Relaxed structures: Zn0.375Cd0.625Se/Hg0.3125Cd0.5625Mg0.125S on Zn0.625Cd0.375Se(001)

Each layer is strained to the substrate's lattice, and an alloy is one quasirandom cell.

Bulk Hg0.3125Cd0.5625Mg0.125S, strained in its (001) plane (9 Cd, 5 Hg, 2 Mg and 16 S atoms), relaxed in r2SCAN+rVV10:
32
Lattice="8.235 0 0 0 8.235 0 0 0 11.7773" pbc="T T T"
Cd 4.11 0.014 0.723
Hg 8.228 0.012 0.723
Hg 4.113 4.109 0.711
Hg 8.231 4.108 0.714
S 2.054 4.12 2.222
S 6.174 4.131 2.221
S 2.063 8.233 2.225
S 6.16 8.229 2.224
Cd 2.039 2.061 3.693
Hg 6.192 2.066 3.718
Cd 2.042 6.175 3.716
Cd 6.192 6.178 3.708
S 0.02 2.119 5.228
S 4.095 2.061 5.174
S 8.227 6.117 5.224
S 4.125 6.174 5.171
Cd 4.138 0.002 6.639
Cd 8.209 0.002 6.628
Mg 8.232 4.116 6.646
Cd 4.153 4.116 6.655
S 2.015 4.14 8.027
S 6.175 0.058 8.147
S 6.247 4.044 8.099
S 2.055 8.214 8.073
Hg 2.058 2.073 9.537
Cd 6.176 6.154 9.521
Mg 6.176 2.061 9.557
Cd 2.06 6.163 9.552
S 4.178 2.047 10.975
S 8.173 2.058 10.972
S 4.123 6.193 11.009
S 8.231 6.178 11.004

A superlattice of the two layers (28 Cd, 9 Hg, 2 Mg, 24 S, 24 Se and 9 Zn atoms), relaxed in r2SCAN:
96
Lattice="8.235 0 0 0 8.235 0 0 0 35.9368" pbc="T T T"
Zn 0.005 0.043 0.796
Cd 0.002 4.094 0.824
Cd 4.109 4.083 0.84
Cd 4.112 0.037 0.864
Se 1.927 0.12 2.323
Se 6.305 0.122 2.308
Se 6.177 4.01 2.444
Se 2.05 4.01 2.458
Cd 2.008 6.228 3.847
Cd 6.219 6.23 3.834
Zn 2.016 2.02 3.87
Zn 6.213 2.022 3.86
Se 4.116 1.931 5.184
Se 8.229 2.052 5.313
Se 4.117 6.276 5.382
Se 8.226 6.167 5.507
Zn 4.11 0.037 6.751
Zn 8.223 0.036 6.754
Cd 4.115 4.048 6.767
Zn 8.229 4.064 6.765
Se 2.049 0.019 8.1
Se 6.169 0.02 8.105
Se 1.934 4.112 8.239
Se 6.294 4.112 8.243
Cd 1.999 2.015 9.8
Cd 6.232 2.015 9.803
Cd 2.001 6.234 9.8
Cd 6.23 6.234 9.802
Se 4.115 2.055 11.324
Se 4.116 6.176 11.365
Se 8.234 1.937 11.492
Se 8.234 6.313 11.532
Zn 0 0.035 13.018
Cd 4.12 0.022 12.968
Cd 0 4.105 12.97
Cd 4.12 4.09 12.96
Se 1.966 0.1 14.481
Se 6.273 0.099 14.486
Se 2.067 4.017 14.587
Se 6.171 4.018 14.591
Zn 2.05 2.03 15.999
Zn 6.197 2.03 16.005
Cd 2.055 6.206 16.024
Cd 6.19 6.206 16.032
Se 0.008 2.042 17.38
Se 4.12 1.984 17.357
Se 0.008 6.175 17.634
Se 4.119 6.223 17.622
Hg 4.109 4.017 19.067
Hg 0.012 0.079 19.169
Cd 4.114 0.077 19.199
Hg 0.013 4.02 19.15
S 2.079 4.085 20.647
S 6.162 4.085 20.616
S 2.066 0.022 20.688
S 6.178 0.023 20.663
Cd 2.047 6.156 22.12
Cd 6.197 6.154 22.082
Cd 2.044 2.07 22.169
Hg 6.196 2.076 22.186
S 4.103 2.057 23.631
S 8.222 6.109 23.624
S 4.138 6.173 23.57
S 0.019 2.116 23.686
Cd 4.142 4.133 25.074
Mg 8.214 4.128 25.062
Cd 4.144 8.215 25.065
Cd 8.212 8.213 25.055
S 2 4.143 26.432
S 6.24 4.059 26.506
S 2.061 8.21 26.501
S 6.178 0.061 26.576
Hg 2.062 2.082 27.95
Mg 6.171 2.084 27.949
Cd 6.174 6.156 27.941
Cd 2.065 6.152 27.968
S 4.187 2.083 29.388
S 8.162 2.075 29.37
S 4.123 6.165 29.425
S 8.232 6.166 29.408
Cd 4.119 0.017 30.859
Hg 8.218 0.015 30.871
Hg 8.22 4.108 30.905
Hg 4.122 4.113 30.961
S 2.067 8.225 32.346
S 2.031 4.138 32.436
S 6.155 8.205 32.369
S 6.195 4.153 32.46
Cd 2.028 2.029 33.828
Hg 6.207 2.028 33.865
Cd 2.028 6.218 33.897
Cd 6.2 6.218 33.937
S 4.09 2.056 35.282
S 0.024 1.948 35.382
S 4.104 6.183 35.361
S 0.008 6.303 35.458
